Relaxed surfaces of ZrTaRu2 (P4/mmm)

Miller indices refer to the conventional cell with roughly a = 4.4 Å, c = 3.4 Å. A slab's termination, or an adsorbate's site, needn't be the most stable one. Unless it was free, the lattice is the bulk crystal's, which may come from another functional.

A (101) slab (16 Ru, 8 Ta and 8 Zr atoms, net moment 1 μB), relaxed in r2SCAN:
32
Lattice="5.5494 0 0 0 9.108 0 0 0 25.4098" pbc="T T F"
Ta 1.8 6.831 7.754
Ru 4.774 6.831 7.8
Zr 5.467 0.112 8.619
Zr 5.467 4.442 8.619
Ru 2.729 4.671 8.992
Ru 2.729 8.991 8.992
Ta 3.563 2.277 9.923
Ru 0.856 6.831 10.141
Ta 3.719 6.831 10.112
Ru 0.759 2.277 10.165
Zr 1.787 0.004 11.375
Ru 4.595 0.008 11.411
Ru 4.595 4.546 11.411
Zr 1.787 4.55 11.375
Ta 5.469 2.277 12.639
Ru 2.752 2.277 12.677
Ru 2.685 6.831 12.733
Ta 5.517 6.831 12.771
Ru 0.842 4.562 13.999
Zr 3.65 4.558 14.034
Ru 0.842 9.1 13.999
Zr 3.65 9.104 14.034
Ru 4.678 6.831 15.245
Ta 1.718 2.277 15.298
Ru 4.581 2.277 15.269
Ta 1.874 6.831 15.487
Ru 2.708 0.117 16.418
Ru 2.708 4.437 16.418
Zr 5.519 4.666 16.791
Zr 5.519 8.996 16.791
Ru 0.663 2.277 17.61
Ta 3.637 2.277 17.655
